Relaxed structures from a DFT study of H2O2 adsorbed on bare anatase TiO2(101)

They can include metastable forms and reference structures, such as a clean host or a free molecule. Learned potentials proposed many of the starting structures, and made any amorphous part.

A slab (H2O98Ti48), relaxed in r2SCAN+rVV10 with the first 36 atoms held:
148
Lattice="11.3252 0 0 0 10.2475 0 0 0 30" pbc="T T F"
O 3.773 1.525 5
O 7.548 1.525 5
O 11.323 1.525 5
O 1.885 6.649 5
O 5.661 6.649 5
O 9.436 6.649 5
O 1.886 3.627 5.66
O 5.661 3.627 5.66
O 9.436 3.627 5.66
O 3.773 8.751 5.66
O 7.548 8.751 5.66
O 11.323 8.751 5.66
Ti 3.774 3.12 5.878
Ti 7.549 3.12 5.878
Ti 11.324 3.12 5.878
Ti 1.886 8.243 5.878
Ti 5.661 8.243 5.878
Ti 9.436 8.243 5.878
Ti 3.773 0.345 6.408
Ti 7.548 0.345 6.408
Ti 11.323 0.345 6.408
O 3.773 5.083 6.402
O 7.548 5.083 6.402
O 11.323 5.083 6.402
Ti 1.885 5.469 6.408
Ti 5.66 5.469 6.408
Ti 9.435 5.469 6.408
O 1.886 10.207 6.402
O 5.661 10.207 6.402
O 9.436 10.207 6.402
O 3.773 2.171 7.378
O 7.549 2.171 7.378
O 11.324 2.171 7.378
O 1.886 7.295 7.378
O 5.661 7.295 7.378
O 9.436 7.295 7.378
O 1.887 5.044 8.448
O 5.661 5.043 8.448
O 9.435 5.044 8.448
O 3.772 10.161 8.454
O 7.549 10.161 8.454
O 11.323 10.158 8.462
Ti 3.774 1.667 9.322
Ti 7.548 1.667 9.322
Ti 11.324 1.653 9.321
Ti 1.885 6.799 9.317
Ti 5.661 6.797 9.32
Ti 9.437 6.798 9.317
O 1.885 2.065 9.371
O 5.661 2.068 9.37
O 9.437 2.065 9.37
O 3.772 7.197 9.37
O 7.549 7.197 9.37
O 11.323 7.197 9.372
O 3.773 3.565 9.935
O 7.549 3.565 9.935
O 11.324 3.565 9.928
Ti 1.882 3.945 9.982
Ti 9.44 3.945 9.982
Ti 5.661 3.95 9.986
O 1.885 8.688 9.956
O 5.661 8.689 9.952
O 9.436 8.688 9.956
Ti 3.773 9.076 9.998
Ti 7.549 9.077 9.998
Ti 11.323 9.071 10.023
O 3.775 0.609 10.846
O 7.548 0.61 10.846
O 1.88 5.736 10.841
O 5.661 5.735 10.839
O 9.442 5.735 10.841
O 11.324 0.606 10.854
O 1.879 3.531 11.943
O 9.442 3.531 11.943
O 5.661 3.535 11.952
O 11.324 8.643 11.998
O 3.77 8.653 11.971
O 7.55 8.654 11.971
Ti 3.777 0.188 12.82
Ti 7.547 0.189 12.82
Ti 11.323 0.164 12.825
Ti 1.885 5.33 12.789
Ti 5.661 5.323 12.804
Ti 9.437 5.329 12.79
O 3.773 5.716 12.849
O 7.548 5.715 12.849
O 1.885 0.571 12.86
O 5.661 0.573 12.864
O 9.438 0.571 12.86
O 11.324 5.703 12.88
O 3.775 2.072 13.419
O 7.547 2.073 13.42
O 11.323 2.072 13.431
O 5.661 7.198 13.447
Ti 1.883 2.463 13.458
Ti 5.661 2.477 13.477
Ti 9.44 2.465 13.46
O 1.884 7.189 13.467
O 9.437 7.19 13.464
Ti 3.774 7.598 13.501
Ti 7.548 7.599 13.5
Ti 11.323 7.583 13.573
O 1.913 4.224 14.323
O 5.66 4.233 14.337
O 9.411 4.224 14.322
O 3.773 9.36 14.363
O 7.553 9.361 14.363
O 11.323 9.358 14.382
O 1.896 1.985 15.413
O 5.662 1.989 15.427
O 9.422 1.985 15.418
O 3.784 7.118 15.447
O 7.54 7.121 15.444
O 11.319 7.114 15.512
Ti 1.873 3.858 16.309
Ti 9.443 3.852 16.314
O 11.324 4.243 16.273
Ti 5.658 3.824 16.382
O 3.775 4.22 16.361
O 7.544 4.218 16.361
Ti 11.323 8.927 16.425
Ti 3.771 8.954 16.412
Ti 7.557 8.956 16.413
O 1.885 9.35 16.414
O 5.663 9.344 16.413
O 9.441 9.35 16.421
Ti 1.879 1.064 16.925
Ti 5.663 1.053 16.934
Ti 9.448 1.074 16.938
Ti 3.779 6.169 16.946
Ti 7.539 6.169 16.94
O 1.897 5.653 17.149
O 9.418 5.654 17.15
Ti 0.003 6.154 17.094
O 0.001 0.562 17.157
O 3.769 0.559 17.159
O 7.557 0.561 17.163
O 5.66 5.659 17.17
O 1.835 2.695 17.781
O 5.659 2.659 17.799
O 9.504 2.705 17.785
O 3.77 7.774 17.815
O 7.553 7.772 17.814
O 0.007 7.797 17.867
H 10.479 4.252 18.957
O 11.126 4.981 19.004
H 1.282 3.778 19.098
O 0.897 4.412 19.75

A slab (H2O98Ti48), relaxed in r2SCAN+rVV10 with the first 36 atoms held:
148
Lattice="11.3252 0 0 0 10.2475 0 0 0 30" pbc="T T F"
O 3.773 1.525 5
O 7.548 1.525 5
O 11.323 1.525 5
O 1.885 6.649 5
O 5.661 6.649 5
O 9.436 6.649 5
O 1.886 3.627 5.66
O 5.661 3.627 5.66
O 9.436 3.627 5.66
O 3.773 8.751 5.66
O 7.548 8.751 5.66
O 11.323 8.751 5.66
Ti 3.774 3.12 5.878
Ti 7.549 3.12 5.878
Ti 11.324 3.12 5.878
Ti 1.886 8.243 5.878
Ti 5.661 8.243 5.878
Ti 9.436 8.243 5.878
Ti 3.773 0.345 6.408
Ti 7.548 0.345 6.408
Ti 11.323 0.345 6.408
O 3.773 5.083 6.402
O 7.548 5.083 6.402
O 11.323 5.083 6.402
Ti 1.885 5.469 6.408
Ti 5.66 5.469 6.408
Ti 9.435 5.469 6.408
O 1.886 10.207 6.402
O 5.661 10.207 6.402
O 9.436 10.207 6.402
O 3.773 2.171 7.378
O 7.549 2.171 7.378
O 11.324 2.171 7.378
O 1.886 7.295 7.378
O 5.661 7.295 7.378
O 9.436 7.295 7.378
O 7.549 10.165 8.449
O 1.885 5.036 8.456
O 5.66 5.039 8.451
O 9.437 5.039 8.452
O 3.774 10.166 8.45
O 11.323 10.165 8.451
Ti -0.001 1.67 9.321
Ti 3.772 1.671 9.319
Ti 7.548 1.67 9.32
Ti 1.885 6.784 9.321
Ti 5.662 6.792 9.321
Ti 9.437 6.792 9.322
O 1.886 2.07 9.373
O 5.66 2.07 9.37
O 9.436 2.07 9.371
O -0.001 7.191 9.371
O 3.773 7.191 9.37
O 7.549 7.192 9.369
O 3.772 3.564 9.948
O 7.548 3.564 9.947
O 11.324 3.564 9.949
O 1.886 8.688 9.938
O 5.661 8.688 9.939
O 9.437 8.688 9.939
Ti 1.885 3.949 10.008
Ti 5.66 3.951 9.992
Ti 9.436 3.951 9.993
Ti 0.001 9.072 9.988
Ti 3.772 9.071 9.986
Ti 7.549 9.073 9.986
O 0.001 0.609 10.845
O 3.77 0.61 10.845
O 7.548 0.607 10.841
O 1.886 5.729 10.848
O 5.664 5.732 10.843
O 9.436 5.733 10.845
O 1.885 3.521 11.982
O 5.655 3.528 11.961
O 9.44 3.528 11.963
O 0.001 8.651 11.954
O 3.772 8.651 11.951
O 7.549 8.65 11.955
Ti 3.77 0.194 12.8
Ti 7.548 0.187 12.808
Ti 11.324 0.19 12.808
Ti 1.886 5.294 12.821
Ti 5.664 5.31 12.814
Ti 9.437 5.309 12.816
O 1.885 0.576 12.873
O 5.659 0.575 12.86
O 9.437 0.574 12.859
O 0 5.693 12.859
O 3.773 5.693 12.856
O 7.55 5.693 12.861
O 7.548 2.07 13.42
O 1.887 7.19 13.433
O 5.663 7.191 13.427
O 9.437 7.19 13.431
O 3.772 2.062 13.459
O 11.322 2.063 13.452
Ti 1.884 2.462 13.535
Ti 5.662 2.468 13.485
Ti 9.435 2.468 13.487
Ti 0.003 7.587 13.474
Ti 3.771 7.583 13.467
Ti 7.55 7.593 13.479
O 3.772 9.339 14.338
O 7.549 9.344 14.344
O 11.321 9.34 14.342
O 1.889 4.231 14.37
O 5.659 4.227 14.353
O 9.443 4.225 14.356
O 5.698 1.984 15.427
O 9.407 1.978 15.429
O 0 7.09 15.423
O 3.783 7.092 15.421
O 7.548 7.091 15.429
O 1.869 1.987 15.476
Ti 3.785 8.946 16.34
Ti 1.897 3.789 16.414
Ti 5.659 3.81 16.396
Ti 9.442 3.805 16.398
O 0.007 4.185 16.414
O 3.775 4.206 16.396
O 7.547 4.195 16.402
Ti 7.549 8.915 16.391
Ti 11.312 8.928 16.369
O 1.881 9.329 16.378
O 5.669 9.306 16.37
O 9.429 9.307 16.374
Ti 5.671 1.028 16.921
Ti 9.42 1.026 16.926
Ti 7.55 6.146 16.932
Ti 0.006 6.153 16.93
Ti 3.77 6.171 16.935
Ti 1.866 0.988 17
O 3.798 0.53 17.073
O 11.297 0.528 17.106
O 7.547 0.508 17.167
O 9.441 5.647 17.152
O 1.89 5.652 17.165
O 5.657 5.654 17.162
O 5.642 2.626 17.802
O 9.436 2.624 17.803
O 7.55 7.747 17.805
O 0.01 7.76 17.792
O 3.741 7.789 17.792
O 1.933 2.637 17.852
O 1.952 0.173 19.098
H 2.485 9.606 19.111
H 2.639 1.88 19.445
O 2.76 1.042 19.94

A slab (H2O98Ti48), relaxed in r2SCAN+rVV10 with the first 36 atoms held:
148
Lattice="11.3252 0 0 0 10.2475 0 0 0 30" pbc="T T F"
O 3.773 1.525 5
O 7.548 1.525 5
O 11.323 1.525 5
O 1.885 6.649 5
O 5.661 6.649 5
O 9.436 6.649 5
O 1.886 3.627 5.66
O 5.661 3.627 5.66
O 9.436 3.627 5.66
O 3.773 8.751 5.66
O 7.548 8.751 5.66
O 11.323 8.751 5.66
Ti 3.774 3.12 5.878
Ti 7.549 3.12 5.878
Ti 11.324 3.12 5.878
Ti 1.886 8.243 5.878
Ti 5.661 8.243 5.878
Ti 9.436 8.243 5.878
Ti 3.773 0.345 6.408
Ti 7.548 0.345 6.408
Ti 11.323 0.345 6.408
O 3.773 5.083 6.402
O 7.548 5.083 6.402
O 11.323 5.083 6.402
Ti 1.885 5.469 6.408
Ti 5.66 5.469 6.408
Ti 9.435 5.469 6.408
O 1.886 10.207 6.402
O 5.661 10.207 6.402
O 9.436 10.207 6.402
O 3.773 2.171 7.378
O 7.549 2.171 7.378
O 11.324 2.171 7.378
O 1.886 7.295 7.378
O 5.661 7.295 7.378
O 9.436 7.295 7.378
O 7.548 10.164 8.449
O 1.885 5.037 8.456
O 5.66 5.039 8.451
O 9.436 5.039 8.451
O 3.774 10.165 8.451
O 11.324 10.165 8.45
Ti -0.001 1.67 9.321
Ti 3.772 1.67 9.321
Ti 7.548 1.67 9.32
Ti 1.887 6.785 9.321
Ti 5.661 6.793 9.322
Ti 9.436 6.793 9.322
O 1.885 2.07 9.372
O 5.661 2.07 9.37
O 9.436 2.07 9.37
O 0 7.191 9.371
O 3.773 7.191 9.372
O 7.549 7.192 9.369
O 3.773 3.564 9.947
O 7.548 3.564 9.946
O 11.324 3.564 9.949
O 1.886 8.688 9.939
O 5.661 8.688 9.94
O 9.437 8.688 9.94
Ti 1.886 3.947 10.006
Ti 5.66 3.951 9.991
Ti 9.436 3.951 9.991
Ti 0.001 9.072 9.987
Ti 3.772 9.073 9.989
Ti 7.549 9.074 9.986
O 0.001 0.609 10.844
O 3.77 0.61 10.845
O 7.549 0.608 10.842
O 1.886 5.729 10.848
O 5.663 5.732 10.844
O 9.436 5.733 10.844
O 1.887 3.519 11.98
O 5.655 3.526 11.961
O 9.438 3.529 11.961
O 0 8.651 11.954
O 3.772 8.652 11.955
O 7.549 8.651 11.955
Ti -0.001 0.19 12.807
Ti 3.771 0.19 12.811
Ti 7.548 0.188 12.808
Ti 1.888 5.297 12.815
Ti 5.662 5.31 12.813
Ti 9.437 5.31 12.815
O 1.885 0.574 12.872
O 5.66 0.577 12.856
O 9.436 0.574 12.859
O 0 5.693 12.86
O 3.774 5.693 12.86
O 7.549 5.694 12.86
O 7.549 2.069 13.426
O 11.322 2.064 13.446
O 1.887 7.191 13.43
O 5.662 7.19 13.43
O 9.437 7.19 13.432
O 3.772 2.062 13.463
Ti 1.884 2.461 13.531
Ti 5.661 2.468 13.485
Ti 9.435 2.468 13.482
Ti 0.003 7.587 13.473
Ti 3.771 7.588 13.475
Ti 7.549 7.592 13.478
O 3.778 9.342 14.344
O 7.545 9.345 14.345
O 11.321 9.341 14.344
O 1.888 4.229 14.365
O 5.662 4.225 14.353
O 9.44 4.224 14.354
O 5.692 1.978 15.429
O 9.423 1.976 15.427
O 0.001 7.092 15.424
O 3.774 7.097 15.422
O 7.548 7.092 15.428
O 1.86 1.98 15.478
Ti 1.891 3.796 16.399
Ti 5.662 3.805 16.393
Ti 9.442 3.803 16.396
O 0.002 4.194 16.403
O 3.776 4.195 16.39
O 7.552 4.192 16.397
Ti 3.779 8.933 16.376
Ti 7.546 8.917 16.389
Ti 11.315 8.929 16.368
O 1.882 9.333 16.373
O 5.666 9.311 16.38
O 9.431 9.311 16.367
Ti 5.67 1.028 16.927
Ti 9.423 1.022 16.92
Ti 7.551 6.146 16.929
Ti 0.005 6.155 16.93
Ti 3.773 6.157 16.926
Ti 1.889 0.99 17.005
O 3.791 0.535 17.101
O 7.551 0.51 17.164
O 11.299 0.511 17.156
O 5.663 5.647 17.153
O 9.441 5.646 17.156
O 1.889 5.652 17.157
O 5.653 2.627 17.803
O 9.443 2.62 17.803
O 1.915 2.66 17.842
O 7.554 7.748 17.802
O 0.001 7.765 17.795
O 3.773 7.761 17.79
O 1.896 0.272 19.128
H 1.002 0.124 19.47
H 2.337 2.06 19.476
O 2.427 1.257 20.041
